Relaxed point defects in Hf4BN3 (Pm-3m)

Each is one defect in a periodic cell, named by the atoms that it adds and removes. Nearby atoms may have rearranged, and its site needn't be the most stable one. Unless it was free, the lattice is the bulk crystal's, which may come from another functional.

Cr in place of one Hf atom (B9CrHf35N27, net moment 2.2 μB), relaxed in r2SCAN:
72
Lattice="0 -4.592 -9.184 -9.184 0 4.592 -4.592 9.184 0" pbc="T T T"
N -4.586 -4.589 -6.888
Hf -4.561 -2.29 -6.889
B -2.241 -2.297 -6.887
N -4.584 -0.002 -6.884
Hf -2.255 -0.007 -6.887
B -6.888 2.298 -6.889
Hf -4.59 2.259 -6.894
Hf -6.856 4.598 -6.889
N -4.594 4.635 -6.885
Hf -9.184 -4.576 -4.579
Hf -6.918 -2.297 -4.588
N -4.592 -2.296 -4.592
Hf -2.266 -2.295 -4.596
N -11.471 -0.005 -4.588
Hf -9.184 -0.018 -4.577
N -6.891 -0.004 -4.589
Hf -4.591 -0.011 -4.591
N -2.293 -0.006 -4.595
Hf -11.472 2.296 -4.588
N -9.184 2.297 -4.59
Hf -6.888 2.296 -4.592
N -4.592 2.295 -4.594
Hf -2.304 2.296 -4.596
N -11.483 4.598 -4.589
Hf -9.185 4.603 -4.593
N -6.885 4.596 -4.595
Hf -4.593 4.61 -4.607
N -9.183 -2.297 -4.548
Cr -9.184 -2.296 -2.296
B -6.943 -2.295 -2.297
Hf -4.623 -2.302 -2.295
N -9.182 -0.043 -2.299
Hf -6.92 -0.006 -2.295
N -4.598 -0.003 -2.296
Hf -2.285 -0.001 -2.295
B -11.48 2.296 -2.296
Hf -9.186 2.333 -2.29
B -6.888 2.294 -2.295
Hf -4.592 2.297 -2.292
B -2.293 2.294 -2.294
Hf -11.521 4.599 -2.297
N -9.192 4.594 -2.3
Hf -6.878 4.596 -2.298
N -4.591 4.592 -2.301
B -6.896 6.888 -2.299
Hf -4.597 6.884 -2.263
N -9.185 -2.295 -0.044
Hf -9.185 -0.016 -0.013
N -6.89 -0.002 -0.004
Hf -4.592 0 0
N -2.294 0.002 0.004
N -9.184 2.292 -0.001
Hf -6.887 2.296 -0.002
N -4.583 2.289 0.003
Hf -2.263 2.297 0.005
N -11.489 4.597 -0.004
Hf -9.192 4.596 -0.003
N -6.888 4.592 0
Hf -4.584 4.588 0.003
Hf -11.513 6.887 -0.005
N -9.193 6.895 -0.003
Hf -6.889 6.888 0.002
N -4.593 6.892 0.001
N -9.184 0 2.296
Hf -6.899 0.001 2.295
Hf -9.179 2.3 2.263
B -6.88 2.296 2.299
Hf -11.48 4.592 2.296
N -9.185 4.592 2.301
Hf -6.898 4.588 2.298
B -11.484 6.89 2.294
Hf -9.184 6.887 2.292

Cr in place of one B atom (B8CrHf36N27, net moment 2.6 μB), relaxed in r2SCAN:
72
Lattice="0 -4.592 -9.184 -9.184 0 4.592 -4.592 9.184 0" pbc="T T T"
Hf -4.591 -2.298 -6.9
B -2.302 -2.299 -6.893
N -4.595 -0.003 -6.894
Hf -2.307 0.001 -6.886
B -6.889 2.297 -6.887
Hf -4.601 2.287 -6.882
Hf -6.904 4.585 -6.891
N -4.629 4.558 -6.886
Hf -6.889 -2.293 -4.684
Hf -9.161 -4.575 -4.572
N -9.218 -2.298 -4.629
N -4.564 -2.296 -4.628
Hf -2.296 -2.296 -4.592
Hf -9.167 -0.02 -4.569
N -6.89 0.037 -4.626
Hf -4.612 -0.023 -4.575
N -2.296 0.002 -4.591
Hf -11.478 2.285 -4.593
N -9.183 2.296 -4.594
Hf -6.885 2.312 -4.599
N -4.592 2.296 -4.592
Hf -2.299 2.28 -4.585
N -11.48 4.556 -4.62
Hf -9.205 4.613 -4.571
N -6.888 4.59 -4.593
Hf -4.572 4.615 -4.609
N -4.62 6.888 -4.556
Hf -9.276 -2.297 -2.299
Cr -6.888 -2.296 -2.296
N -9.22 0.028 -2.296
N -4.555 0.034 -2.298
Hf -2.28 0.007 -2.293
Hf -6.885 0.092 -2.297
B -11.485 2.29 -2.293
Hf -9.184 2.296 -2.296
B -6.884 2.302 -2.299
Hf -4.583 2.305 -2.302
B -2.295 2.295 -2.297
Hf -11.483 4.5 -2.295
N -9.148 4.564 -2.296
Hf -6.877 4.591 -2.298
N -4.589 4.595 -2.29
Hf -9.092 6.889 -2.293
B -6.882 6.891 -2.291
Hf -4.593 6.89 -2.285
Hf -9.164 -0.021 -0.021
N -6.888 0.036 0.028
Hf -4.615 -0.017 -0.02
N -2.296 0 0
N -9.185 2.296 0.002
Hf -6.89 2.307 0.001
N -4.595 2.302 -0.003
Hf -2.305 2.29 -0.009
N -11.478 4.555 0.034
Hf -9.201 4.612 -0.023
N -6.882 4.595 -0.003
Hf -4.592 4.592 0
N -2.302 4.589 0.003
N -9.15 6.89 0.037
Hf -6.879 6.894 0.009
N -4.589 6.882 0.003
Hf -11.479 6.885 0.092
N -9.186 0.001 2.296
Hf -6.888 0 2.296
Hf -9.191 2.299 2.28
B -6.891 2.301 2.29
Hf -11.474 4.583 2.305
N -9.184 4.592 2.296
Hf -6.894 4.601 2.287
B -11.477 6.884 2.302
Hf -9.177 6.885 2.312
N -9.182 9.183 2.296

Cr in place of one N atom (B9CrHf36N26, net moment 1.8 μB), relaxed in r2SCAN:
72
Lattice="0 -4.592 -9.184 -9.184 0 4.592 -4.592 9.184 0" pbc="T T T"
Hf -4.587 -2.297 -6.896
B -2.286 -2.3 -6.899
N -4.589 0.002 -6.908
Hf -2.292 -0.004 -6.896
B -6.886 2.303 -6.897
Hf -4.59 2.295 -6.886
Hf -6.871 4.59 -6.903
N -4.646 4.568 -6.797
Hf -6.911 -2.006 -4.685
Hf -2.288 -2.287 -4.602
N -0.003 -2.299 -4.605
N -9.248 -2.208 -4.62
N -4.528 -2.214 -4.629
Hf -9.211 0.032 -4.598
Hf -4.571 -0.001 -4.603
N -2.279 -0.013 -4.588
N -6.888 0.098 -4.612
Hf -2.291 2.23 -4.569
Hf -11.477 2.286 -4.595
N -9.14 2.271 -4.596
Hf -6.868 2.292 -4.593
N -4.588 2.294 -4.578
Hf -9.079 4.546 -4.65
N -6.848 4.593 -4.59
Hf -4.594 4.601 -4.568
Cr -11.41 4.92 -4.263
B -6.888 -2.397 -2.401
Hf -9.168 -2.328 -2.336
N -9.178 -0.011 -2.305
Hf -6.881 -0.018 -2.291
N -4.593 -0.014 -2.308
Hf -2.31 -0.013 -2.305
B -11.477 2.257 -2.266
Hf -9.18 2.298 -2.289
B -6.883 2.283 -2.299
Hf -4.591 2.287 -2.291
B -2.298 2.288 -2.288
Hf -6.884 4.582 -2.283
N -4.593 4.58 -2.277
Hf -9.204 6.834 -2.35
B -6.892 6.881 -2.304
Hf -4.588 6.886 -2.296
N -9.119 4.558 -2.212
Hf -11.506 4.502 -1.999
Hf -9.168 -0.026 -0.004
N -6.892 -0.009 -0.009
Hf -4.613 -0.028 -0.007
N -2.317 -0.001 -0.007
N -9.181 2.276 0.004
Hf -6.881 2.278 -0.007
N -4.589 2.289 -0.008
Hf -2.301 2.289 -0.006
Hf -9.176 4.598 0.01
N -6.879 4.595 -0.013
Hf -4.585 4.605 -0.004
N -2.301 4.595 0
Hf -11.475 6.902 -0.011
N -9.179 6.876 -0.02
Hf -6.904 6.887 -0.011
N -4.624 6.854 -0.003
Hf -4.635 9.154 -0.035
N -11.477 4.564 0.102
N -4.552 0 2.243
Hf -6.881 4.615 2.233
N -9.219 0 2.259
Hf -6.884 -0.004 2.271
Hf -9.185 2.298 2.294
B -6.889 2.324 2.252
Hf -11.483 4.596 2.303
N -9.183 4.599 2.296
B -11.481 6.879 2.28
Hf -9.187 6.887 2.285

Zr in place of one Hf atom (B9Hf35N27Zr), relaxed in r2SCAN:
72
Lattice="0 -4.592 -9.184 -9.184 0 4.592 -4.592 9.184 0" pbc="T T T"
N -4.588 -4.59 -6.887
Hf -4.589 -2.301 -6.887
B -2.293 -2.294 -6.887
Hf -6.885 0.002 -6.887
N -4.586 0.001 -6.882
Hf -2.292 0.002 -6.893
B -6.885 2.297 -6.886
Hf -4.588 2.302 -6.893
Hf -6.876 4.594 -6.891
N -4.587 4.595 -6.845
Zr -9.181 -4.59 -4.591
N -9.181 -2.252 -4.592
Hf -6.888 -2.3 -4.591
N -4.587 -2.289 -4.593
Hf -2.286 -2.294 -4.591
N -11.477 0.002 -4.591
Hf -9.177 0.004 -4.591
N -6.882 0.003 -4.592
Hf -4.591 0.004 -4.589
N -2.297 0 -4.592
Hf -11.481 2.307 -4.591
N -9.18 2.298 -4.592
Hf -6.879 2.303 -4.591
N -4.588 2.295 -4.59
N -11.435 4.596 -4.592
Hf -9.178 4.594 -4.587
N -6.884 4.595 -4.59
Hf -4.589 4.59 -4.588
Hf -9.181 -2.298 -2.303
B -6.884 -2.294 -2.295
Hf -4.589 -2.294 -2.295
N -9.182 0.002 -2.295
Hf -6.89 0.002 -2.3
N -4.589 0.001 -2.298
Hf -2.286 0.002 -2.291
B -11.476 2.298 -2.294
Hf -9.181 2.303 -2.3
B -6.885 2.298 -2.295
Hf -4.589 2.293 -2.29
B -2.293 2.298 -2.295
Hf -11.483 4.594 -2.299
N -9.18 4.595 -2.292
Hf -6.88 4.594 -2.289
N -4.587 4.594 -2.294
B -6.885 6.889 -2.295
Hf -4.588 6.894 -2.286
N -9.181 -2.294 0.001
Hf -9.18 0.006 -0.001
N -6.885 0 0.001
Hf -4.591 0.002 -0.003
N -2.334 0 0.002
Hf -11.477 2.298 0.001
N -9.181 2.301 0
Hf -6.89 2.293 0.001
N -4.589 2.298 0.003
Hf -2.288 2.289 0.001
N -11.472 4.596 0.003
Hf -9.178 4.592 -0.001
N -6.888 4.593 0.002
Hf -4.593 4.592 0.001
N -4.587 6.848 0.003
Hf -11.483 6.89 0.001
N -9.182 6.885 0.004
Hf -6.881 6.896 0.001
N -9.182 0.001 2.255
Hf -6.893 0.002 2.302
Hf -9.181 2.294 2.304
B -6.884 2.298 2.297
Hf -11.477 4.594 2.304
N -9.183 4.595 2.292
B -11.476 6.89 2.297
Hf -9.181 6.896 2.297

Zr in place of one B atom (B8Hf36N27Zr), relaxed in r2SCAN:
72
Lattice="0 -4.592 -9.184 -9.184 0 4.592 -4.592 9.184 0" pbc="T T T"
N -2.315 -0.007 -9.149
Hf -4.588 -2.31 -6.899
B -2.267 -2.296 -6.911
N -4.602 -0.003 -6.883
Hf -2.294 0.009 -6.893
B -6.902 2.304 -6.922
Hf -4.605 2.291 -6.895
Hf -6.879 4.591 -6.925
N -4.593 4.589 -6.887
N -4.528 -2.311 -4.674
N -6.923 0.066 -4.692
Hf -9.188 4.586 -4.651
Hf -9.175 -4.561 -4.572
N -9.185 -2.293 -4.603
Hf -6.887 -2.295 -4.606
Hf -2.218 -2.313 -4.636
Hf -9.22 -0.008 -4.631
Hf -4.623 -0.028 -4.576
N -2.286 -0.013 -4.604
N -9.205 2.313 -4.61
N -4.598 2.277 -4.599
Hf -2.305 2.282 -4.58
Hf -6.886 2.375 -4.646
N -11.481 4.598 -4.584
N -6.873 4.599 -4.627
Hf -4.599 4.561 -4.601
Hf -11.494 2.311 -4.544
N -4.63 6.856 -4.528
Hf -7.096 0.311 -2.541
Hf -8.886 6.709 -2.511
Hf -9.179 -2.292 -2.313
N -4.623 -0.045 -2.329
Hf -2.269 -0.013 -2.306
N -9.267 0.073 -2.33
B -11.502 2.326 -2.272
Hf -4.598 2.283 -2.297
B -2.302 2.258 -2.287
Hf -9.218 2.372 -2.312
B -6.909 2.391 -2.328
Hf -11.489 4.606 -2.292
N -9.128 4.555 -2.327
Hf -6.816 4.591 -2.29
N -4.585 4.561 -2.263
B -6.794 6.873 -2.32
Hf -4.584 6.884 -2.205
Zr -6.401 -1.756 -1.766
Hf -9.119 -0.034 -0.037
N -6.896 -0.042 -0.035
Hf -4.616 -0.008 -0.008
N -2.303 -0.016 -0.018
N -9.194 2.29 -0.006
Hf -6.9 2.307 -0.011
N -4.601 2.277 -0.011
Hf -2.302 2.269 -0.006
Hf -9.209 4.624 -0.002
N -6.891 4.589 -0.011
Hf -4.594 4.552 0.021
N -9.231 6.868 -0.035
Hf -6.885 6.884 -0.009
N -4.599 6.884 0.031
N -11.497 4.5 0.072
Hf -11.654 6.657 0.33
N -9.183 -0.011 2.292
Hf -6.902 -0.007 2.316
N -4.597 -0.008 2.268
Hf -9.185 2.277 2.288
B -6.885 2.288 2.297
N -9.191 4.579 2.278
Hf -6.907 4.591 2.284
Hf -9.19 6.893 2.31
Hf -11.487 4.537 2.386
B -11.49 6.854 2.42

Zr in place of one N atom (B9Hf36N26Zr), relaxed in r2SCAN:
72
Lattice="0 -4.592 -9.184 -9.184 0 4.592 -4.592 9.184 0" pbc="T T T"
Hf -6.777 4.599 -7.022
B -2.323 -2.302 -6.891
N -4.604 -0.019 -6.898
Hf -2.322 0.009 -6.876
B -6.897 2.299 -6.898
Hf -4.601 2.269 -6.902
N -4.638 4.598 -6.853
Hf -4.633 -2.33 -6.835
Hf -8.707 4.114 -5.118
N -9.266 -2.27 -4.591
Hf -2.32 -2.297 -4.59
N -0.042 -2.281 -4.577
N -4.635 -2.164 -4.556
Hf -7.109 -1.988 -4.621
Hf -9.266 0.028 -4.603
Hf -4.585 0.008 -4.604
N -2.309 -0.017 -4.585
N -6.899 0.082 -4.593
N -9.143 2.105 -4.644
Hf -11.485 2.237 -4.611
Hf -6.783 2.207 -4.586
Hf -2.319 2.244 -4.575
N -4.584 2.292 -4.567
N -6.744 4.612 -4.567
Hf -4.624 4.591 -4.522
Zr -10.431 5.094 -4.06
Hf -9.222 -2.259 -2.273
B -6.912 -2.328 -2.333
N -9.217 0.021 -2.284
Hf -6.932 0.009 -2.258
N -4.607 0.019 -2.316
Hf -2.28 0.003 -2.284
B -11.499 2.32 -2.303
B -6.912 2.298 -2.301
Hf -4.605 2.283 -2.275
B -2.316 2.286 -2.288
Hf -9.224 2.362 -2.323
Hf -6.911 4.593 -2.294
N -4.622 4.592 -2.264
B -6.903 6.891 -2.295
Hf -4.592 6.908 -2.28
Hf -4.594 -2.236 -2.24
N -9.221 4.632 -2.148
Hf -11.713 4.569 -1.961
Hf -9.209 0.011 0.009
N -6.897 0.007 -0.008
Hf -4.601 0.003 -0.024
N -2.293 0.004 -0.042
N -9.203 2.292 -0.011
Hf -6.905 2.298 0.004
N -4.619 2.3 0.004
Hf -2.316 2.303 -0.003
Hf -9.199 4.574 0.016
N -6.904 4.588 -0.02
Hf -4.607 4.594 0.009
N -2.327 4.589 0.011
Hf -11.535 6.922 0.001
N -9.198 6.878 -0.035
Hf -6.856 6.883 -0.013
N -4.6 6.867 0.001
N -11.479 4.581 0.123
N -4.56 -0.042 2.059
Hf -6.892 -0.017 2.23
Hf -6.881 4.592 2.24
Hf -9.204 6.762 2.157
N -9.202 0.003 2.278
Hf -9.211 2.3 2.277
B -6.915 2.289 2.308
Hf -11.532 4.581 2.297
N -9.213 4.555 2.294
B -11.487 6.872 2.281
Hf -13.739 9.18 4.573
